Relaxed structures: P-31m Ta2N(11-2-1) on Fm-3m Al(111)

2 cells of Ta2N(11-2-1) on 15 of Al(111), with [2-1-13] along [2-31]; the film is strained by +3.3% and −2.6% in the plane and +0.0% along its normal. The learned potential PET-MAD placed the film on the substrate, for up to three pairs of terminations. DFT then relaxed up to 6 Å on each side of the interface, with the rest of the substrate held and the rest of the film rigid, and the same atoms of each slab alone.

The interface (90 Al, 30 N and 60 Ta atoms), relaxed in r2SCAN+rVV10:
180
Lattice="-1.4063 7.3076 0 -14.0635 0 0 0 0 38.4" pbc="T T F"
Al -12.659 0.803 7.148
Al -9.846 0.803 7.148
Al -7.033 0.803 7.148
Al -4.221 0.803 7.148
Al -1.408 0.803 7.148
Al -14.065 3.239 7.148
Al -11.252 3.239 7.148
Al -8.44 3.239 7.148
Al -5.627 3.239 7.148
Al -2.814 3.239 7.148
Al -12.659 5.675 7.148
Al -9.846 5.675 7.148
Al -7.034 5.675 7.148
Al -4.221 5.675 7.148
Al -1.408 5.675 7.148
Al -14.062 1.62 9.467
Al -11.249 1.62 9.467
Al -8.437 1.62 9.467
Al -5.624 1.62 9.467
Al -2.811 1.62 9.467
Al -12.655 4.056 9.467
Al -9.843 4.056 9.467
Al -7.03 4.056 9.467
Al -4.217 4.056 9.467
Al -1.405 4.056 9.467
Al -14.062 6.492 9.467
Al -11.249 6.492 9.467
Al -8.437 6.492 9.467
Al -5.624 6.492 9.467
Al -2.811 6.492 9.467
Al -11.251 0 11.763
Al -8.438 0 11.763
Al -5.625 0 11.763
Al -2.813 0 11.763
Al 0 0 11.763
Al -12.657 2.436 11.763
Al -9.844 2.436 11.763
Al -7.032 2.436 11.763
Al -4.219 2.436 11.763
Al -1.406 2.436 11.763
Al -14.063 4.872 11.763
Al -11.251 4.872 11.763
Al -8.438 4.872 11.763
Al -5.625 4.872 11.763
Al -2.813 4.872 11.763
Al -12.657 0.812 14.06
Al -9.844 0.812 14.06
Al -7.032 0.812 14.06
Al -4.219 0.812 14.06
Al -1.406 0.812 14.06
Al -14.063 3.248 14.06
Al -11.251 3.248 14.06
Al -8.438 3.248 14.06
Al -5.625 3.248 14.06
Al -2.813 3.248 14.06
Al -12.657 5.684 14.06
Al -9.844 5.684 14.06
Al -7.032 5.684 14.06
Al -4.219 5.684 14.06
Al -1.406 5.684 14.06
Al -14.029 1.596 16.34
Al -11.218 1.578 16.338
Al -5.645 1.636 16.315
Al -12.633 4.029 16.347
Al -9.831 4.033 16.278
Al -8.454 6.484 16.306
Al -8.44 1.59 16.381
Al -2.779 1.606 16.389
Al -7.021 4.045 16.37
Al -1.381 4.038 16.42
Al -4.231 4.076 16.364
Al -14.028 6.457 16.367
Al -11.225 6.48 16.429
Al -5.593 6.493 16.372
Al -2.808 6.477 16.396
Al -5.531 0.075 18.484
Al -0.079 0.01 18.581
Al -12.624 2.34 18.557
Al -4.193 2.547 18.568
Al -11.157 4.699 18.565
Al -8.393 4.787 18.558
Al -9.801 2.158 18.691
Al -7.098 2.368 18.684
Al -1.388 2.397 18.74
Al -5.761 4.894 18.74
Al -2.89 5.031 18.737
Al -2.848 0.054 18.848
Al -14.053 4.7 18.756
Al -12.701 7.072 18.773
Al -9.792 7.039 18.859
Ta -9.522 3.864 20.861
Ta -14.596 6.269 20.937
Ta -7.673 6.279 20.851
Ta -4.317 1.267 21.013
Ta -11.33 1.443 20.991
Ta -2.46 3.656 20.97
Ta -1.413 0.895 21.223
N -13.394 1.104 21.171
N -6.375 1.132 21.161
Ta -13.613 3.264 21.226
Ta -6.531 3.333 21.237
N -4.471 3.459 21.165
N -11.559 3.582 21.173
Ta -11.787 5.741 21.205
Ta -4.639 5.688 21.203
Ta -8.455 1.063 21.26
N -8.023 4.586 22.157
N -1.001 4.557 22.194
Ta -2.432 5.832 23.206
Ta -9.47 5.871 23.179
Ta -13.234 0.977 23.256
Ta -6.212 0.98 23.257
Ta -11.343 3.437 23.264
Ta -4.321 3.4 23.28
N -1.267 0.714 23.367
N -8.307 0.753 23.368
N -4.535 5.625 23.369
N -11.57 5.651 23.357
Ta -8.503 2.985 23.548
Ta -6.63 5.407 23.544
Ta -10.378 0.508 23.605
Ta -3.34 0.487 23.606
Ta -1.456 2.93 23.575
Ta -13.661 5.376 23.567
N -11.811 1.769 24.584
N -4.779 1.75 24.591
Ta -8.094 0.582 25.543
Ta -11.362 5.468 25.521
Ta -4.336 5.457 25.528
Ta -1.056 0.571 25.55
Ta -13.243 3.032 25.554
Ta -6.214 3.035 25.557
N -8.302 2.782 25.703
N -1.267 2.769 25.719
N -13.451 5.222 25.702
N -6.425 5.222 25.685
Ta -12.261 0.109 25.906
Ta -5.229 0.109 25.906
Ta -10.385 2.525 25.914
Ta -3.353 2.525 25.914
Ta -8.516 4.969 25.912
Ta -1.484 4.969 25.912
N -9.943 6.227 26.883
N -2.911 6.227 26.883
Ta -9.952 0.165 27.882
Ta -2.921 0.165 27.882
Ta -8.118 2.631 27.878
Ta -1.086 2.631 27.878
Ta -13.266 5.063 27.865
Ta -6.234 5.063 27.865
N -10.179 2.369 28.077
N -3.147 2.369 28.077
N -13.451 7.256 28.075
N -6.419 7.256 28.075
Ta -10.358 4.581 28.226
Ta -3.326 4.581 28.226
Ta -8.5 6.99 28.216
Ta -1.468 6.99 28.216
Ta -12.266 2.152 28.288
Ta -5.234 2.152 28.288
N -13.73 3.474 29.188
N -6.698 3.474 29.188
Ta -8.187 4.735 30.088
Ta -1.155 4.735 30.088
Ta -10.05 2.271 30.248
Ta -3.018 2.271 30.248
Ta -13.313 7.09 30.214
Ta -6.281 7.09 30.214
Ta -14.2 1.764 30.354
Ta -7.168 1.764 30.354
Ta -12.275 4.301 30.421
Ta -5.243 4.301 30.421
Ta -10.47 6.706 30.504
Ta -3.439 6.706 30.504
N -8.373 6.914 30.505
N -1.341 6.914 30.505
N -10.233 4.508 30.553
N -3.202 4.508 30.553
N -10.431 0.61 31.314
N -3.4 0.61 31.314

The strained slab of P-31m Ta2N(11-2-1) alone (30 N and 60 Ta atoms), relaxed in r2SCAN+rVV10:
90
Lattice="-1.4063 7.3076 0 -14.0635 0 0 0 0 24" pbc="T T F"
N -13.351 1.154 6.812
N -6.32 1.154 6.812
N -11.472 3.592 6.756
N -4.441 3.592 6.756
Ta -9.435 3.754 6.92
Ta -2.403 3.754 6.92
Ta -11.223 1.378 6.963
Ta -4.192 1.378 6.963
Ta -14.5 6.345 6.957
Ta -7.468 6.345 6.957
Ta -8.405 1 7.184
Ta -1.373 1 7.184
Ta -13.496 3.329 7.229
Ta -6.464 3.329 7.229
Ta -11.691 5.783 7.166
Ta -4.659 5.783 7.167
N -7.946 4.596 8.092
N -0.914 4.596 8.092
Ta -13.184 1.072 9.121
Ta -6.153 1.072 9.121
Ta -11.324 3.474 9.105
Ta -4.292 3.474 9.105
Ta -9.4 5.89 9.081
Ta -2.368 5.89 9.081
N -8.252 0.767 9.266
N -1.221 0.767 9.266
N -11.506 5.697 9.265
N -4.474 5.697 9.265
Ta -10.33 0.562 9.507
Ta -3.298 0.562 9.507
Ta -8.426 2.987 9.477
Ta -1.395 2.987 9.477
Ta -13.592 5.434 9.478
Ta -6.56 5.434 9.478
N -11.761 1.822 10.466
N -4.729 1.822 10.466
Ta -8.012 0.614 11.432
Ta -0.98 0.614 11.432
Ta -13.18 3.085 11.439
Ta -6.148 3.085 11.439
Ta -11.289 5.494 11.405
Ta -4.257 5.494 11.405
N -8.242 2.818 11.613
N -1.21 2.818 11.613
N -13.387 5.274 11.602
N -6.355 5.274 11.602
Ta -12.203 0.161 11.794
Ta -5.171 0.161 11.794
Ta -10.327 2.578 11.802
Ta -3.295 2.578 11.802
Ta -8.458 5.021 11.799
Ta -1.426 5.021 11.799
N -9.885 6.279 12.77
N -2.853 6.279 12.77
Ta -9.894 0.218 13.77
Ta -2.863 0.218 13.77
Ta -8.06 2.684 13.765
Ta -1.028 2.684 13.765
Ta -13.208 5.116 13.752
Ta -6.176 5.116 13.752
N -11.987 0.001 13.963
N -4.955 0.001 13.963
N -10.121 2.422 13.964
N -3.089 2.422 13.964
Ta -10.3 4.633 14.113
Ta -3.268 4.633 14.113
Ta -8.442 7.042 14.104
Ta -1.41 7.042 14.104
Ta -12.208 2.204 14.175
Ta -5.176 2.204 14.175
N -13.672 3.526 15.075
N -6.64 3.526 15.075
Ta -8.129 4.788 15.975
Ta -1.097 4.788 15.975
Ta -9.992 2.324 16.136
Ta -2.96 2.324 16.136
Ta -13.255 7.143 16.102
Ta -6.223 7.143 16.102
Ta -14.141 1.817 16.242
Ta -7.11 1.817 16.242
Ta -12.217 4.354 16.309
Ta -5.185 4.354 16.309
N -10.175 4.56 16.441
N -3.144 4.56 16.441
Ta -10.412 6.758 16.392
Ta -3.381 6.758 16.392
N -15.347 6.966 16.392
N -8.315 6.966 16.392
N -10.373 0.662 17.202
N -3.342 0.662 17.202

The interface (90 Al, 30 N and 60 Ta atoms), relaxed in r2SCAN+rVV10:
180
Lattice="-1.4063 7.3076 0 -14.0635 0 0 0 0 38.4" pbc="T T F"
Al -12.659 0.803 7.488
Al -9.846 0.803 7.488
Al -7.033 0.803 7.488
Al -4.221 0.803 7.488
Al -1.408 0.803 7.488
Al -14.065 3.239 7.488
Al -11.252 3.239 7.488
Al -8.44 3.239 7.488
Al -5.627 3.239 7.488
Al -2.814 3.239 7.488
Al -12.659 5.675 7.488
Al -9.846 5.675 7.488
Al -7.034 5.675 7.488
Al -4.221 5.675 7.488
Al -1.408 5.675 7.488
Al -14.062 1.62 9.807
Al -11.249 1.62 9.807
Al -8.437 1.62 9.807
Al -5.624 1.62 9.807
Al -2.811 1.62 9.807
Al -12.655 4.056 9.807
Al -9.843 4.056 9.807
Al -7.03 4.056 9.807
Al -4.217 4.056 9.807
Al -1.405 4.056 9.807
Al -14.062 6.492 9.807
Al -11.249 6.492 9.807
Al -8.437 6.492 9.807
Al -5.624 6.492 9.807
Al -2.811 6.492 9.807
Al -11.251 0 12.103
Al -8.438 0 12.103
Al -5.625 0 12.103
Al -2.813 0 12.103
Al 0 0 12.103
Al -12.657 2.436 12.103
Al -9.844 2.436 12.103
Al -7.032 2.436 12.103
Al -4.219 2.436 12.103
Al -1.406 2.436 12.103
Al -14.063 4.872 12.103
Al -11.251 4.872 12.103
Al -8.438 4.872 12.103
Al -5.625 4.872 12.103
Al -2.813 4.872 12.103
Al -12.657 0.812 14.399
Al -9.844 0.812 14.399
Al -7.032 0.812 14.399
Al -4.219 0.812 14.399
Al -1.406 0.812 14.399
Al -14.063 3.248 14.399
Al -11.251 3.248 14.399
Al -8.438 3.248 14.399
Al -5.625 3.248 14.399
Al -2.813 3.248 14.399
Al -12.657 5.684 14.399
Al -9.844 5.684 14.399
Al -7.032 5.684 14.399
Al -4.219 5.684 14.399
Al -1.406 5.684 14.399
Al -5.604 1.597 16.63
Al -14.064 1.631 16.709
Al -8.414 1.59 16.695
Al -2.807 1.597 16.749
Al -12.62 4.03 16.685
Al -9.816 4.023 16.709
Al -4.216 4.04 16.66
Al -1.4 4.04 16.672
Al -8.401 6.443 16.693
Al -14.023 6.515 16.673
Al -11.209 6.474 16.694
Al -2.827 6.508 16.662
Al -11.213 1.602 16.784
Al -7.006 4.027 16.773
Al -5.627 6.445 16.752
Al -14.069 4.895 18.794
Al -2.757 4.935 18.842
Al -14.03 0.099 18.918
Al -6.931 2.285 18.917
Al -11.262 4.846 18.936
Al -9.803 7.212 18.938
Al -4.187 2.416 18.952
Al -12.662 2.505 19.035
Al -7.023 7.212 18.967
Al -1.541 2.419 19.12
Al -8.472 4.673 19.111
Al -5.526 4.711 19.137
Al -12.589 7.293 19.1
Al -4.307 7.276 19.095
Al -9.764 2.289 19.159
N -7.013 5.041 20.375
N -14.093 4.896 20.613
Ta -5.271 1.411 21.264
Ta -3.413 3.848 21.279
Ta -12.288 1.212 21.378
Ta -10.332 3.866 21.368
Ta -1.46 6.138 21.413
Ta -8.466 6.316 21.375
Ta -9.363 0.857 21.646
N -0.244 1.036 21.613
N -7.323 1.153 21.61
Ta -7.52 3.331 21.61
N -10.534 6.025 21.612
N -3.524 6.034 21.617
Ta -2.298 0.881 21.684
Ta -14.447 3.24 21.677
Ta -12.607 5.767 21.685
Ta -5.599 5.863 21.691
N -10.818 2.142 22.617
N -3.777 2.154 22.589
Ta -12.243 3.404 23.628
Ta -5.227 3.425 23.6
Ta -14.133 0.96 23.715
Ta -7.088 1.001 23.689
Ta -3.36 5.842 23.693
Ta -10.376 5.859 23.685
N -14.347 3.178 23.829
N -7.321 3.205 23.794
N -12.468 5.612 23.815
N -5.447 5.632 23.812
Ta -11.263 0.518 24.006
Ta -4.247 0.55 23.988
Ta -9.403 2.942 24
Ta -2.383 2.971 23.989
Ta -14.551 5.366 24.037
Ta -7.527 5.377 24.01
N -8.949 6.641 25.016
N -1.924 6.622 25.027
Ta -8.986 0.58 25.974
Ta -1.954 0.58 25.974
Ta -14.149 3.023 25.968
Ta -7.117 3.023 25.968
Ta -12.276 5.446 25.976
Ta -5.244 5.446 25.976
N -11.073 0.35 26.16
N -4.042 0.35 26.16
N -9.199 2.78 26.153
N -2.167 2.78 26.153
Ta -13.154 0.099 26.344
Ta -6.122 0.099 26.344
Ta -11.285 2.543 26.341
Ta -4.253 2.543 26.341
Ta -9.405 4.99 26.336
Ta -2.373 4.99 26.336
N -12.712 3.798 27.311
N -5.681 3.798 27.311
Ta -10.878 0.216 28.293
Ta -3.847 0.216 28.293
Ta -9.008 2.622 28.288
Ta -1.977 2.622 28.288
Ta -14.134 5.055 28.29
Ta -7.102 5.055 28.29
N -9.191 4.839 28.514
N -2.159 4.839 28.514
N -14.369 7.247 28.515
N -7.337 7.247 28.515
Ta -11.279 4.571 28.647
Ta -4.247 4.571 28.647
Ta -13.152 2.158 28.656
Ta -6.12 2.158 28.656
Ta -9.44 7.04 28.691
Ta -2.409 7.04 28.691
N -9.473 1.039 29.641
N -2.441 1.039 29.641
Ta -10.975 2.31 30.521
Ta -3.943 2.31 30.521
Ta -9.046 4.609 30.586
Ta -2.015 4.609 30.586
Ta -14.188 7.179 30.602
Ta -7.156 7.179 30.602
Ta -13.229 4.257 30.804
Ta -6.197 4.257 30.804
Ta -8.047 1.874 30.92
Ta -1.015 1.874 30.92
N -11.141 4.522 30.919
N -4.109 4.522 30.919
Ta -11.367 6.662 30.866
Ta -4.336 6.662 30.866
N -13.038 2.086 30.962
N -6.006 2.086 30.962

The strained slab of P-31m Ta2N(11-2-1) alone (30 N and 60 Ta atoms), relaxed in r2SCAN+rVV10:
90
Lattice="-1.4063 7.3076 0 -14.0635 0 0 0 0 24" pbc="T T F"
N -14.015 5.023 6.771
N -6.984 5.023 6.771
N -14.238 1.161 7.556
N -7.207 1.161 7.556
N -10.48 6.05 7.608
N -3.449 6.05 7.608
Ta -8.361 6.232 7.625
Ta -1.329 6.232 7.625
Ta -12.198 1.289 7.76
Ta -5.167 1.289 7.76
Ta -10.217 3.909 7.814
Ta -3.186 3.909 7.814
Ta -14.421 3.39 7.862
Ta -7.389 3.39 7.862
Ta -12.569 5.839 7.886
Ta -5.538 5.839 7.886
Ta -9.22 0.899 8.007
Ta -2.188 0.899 8.007
N -10.696 2.153 8.906
N -3.664 2.153 8.906
Ta -14.098 1.036 9.89
Ta -7.066 1.036 9.89
Ta -12.164 3.452 9.862
Ta -5.132 3.452 9.862
Ta -10.323 5.956 9.905
Ta -3.291 5.956 9.905
N -14.257 3.255 10.033
N -7.225 3.255 10.033
N -12.414 5.648 10.03
N -5.383 5.648 10.03
Ta -14.495 5.428 10.227
Ta -7.463 5.428 10.227
Ta -11.167 0.536 10.256
Ta -4.135 0.536 10.256
Ta -9.294 2.967 10.255
Ta -2.262 2.967 10.255
N -8.873 6.681 11.241
N -1.842 6.681 11.241
Ta -8.894 0.616 12.207
Ta -1.863 0.616 12.207
Ta -14.057 3.058 12.201
Ta -7.025 3.058 12.201
Ta -12.184 5.482 12.208
Ta -5.152 5.482 12.208
N -10.982 0.386 12.392
N -3.95 0.386 12.392
N -9.107 2.816 12.386
N -2.075 2.816 12.386
Ta -13.062 0.135 12.576
Ta -6.03 0.135 12.576
Ta -11.193 2.579 12.573
Ta -4.161 2.579 12.573
Ta -9.313 5.026 12.568
Ta -2.281 5.026 12.568
N -12.62 3.834 13.543
N -5.589 3.834 13.543
Ta -10.786 0.252 14.526
Ta -3.755 0.252 14.526
Ta -8.916 2.657 14.521
Ta -1.885 2.657 14.521
Ta -14.042 5.09 14.523
Ta -7.01 5.09 14.523
N -9.099 4.875 14.747
N -2.067 4.875 14.747
N -14.277 7.283 14.747
N -7.245 7.283 14.747
Ta -13.06 2.193 14.889
Ta -6.029 2.193 14.889
Ta -11.187 4.607 14.88
Ta -4.155 4.607 14.88
Ta -9.348 7.076 14.923
Ta -2.317 7.076 14.923
N -9.381 1.075 15.873
N -2.349 1.075 15.873
Ta -10.883 2.346 16.753
Ta -3.851 2.346 16.753
Ta -8.954 4.645 16.819
Ta -1.923 4.645 16.819
Ta -14.096 7.214 16.835
Ta -7.064 7.214 16.835
Ta -13.137 4.293 17.036
Ta -6.106 4.293 17.036
Ta -11.275 6.698 17.098
Ta -4.244 6.698 17.098
Ta -7.955 1.909 17.153
Ta -0.923 1.909 17.153
N -12.946 2.122 17.195
N -5.915 2.122 17.195
N -11.049 4.558 17.152
N -4.017 4.558 17.152
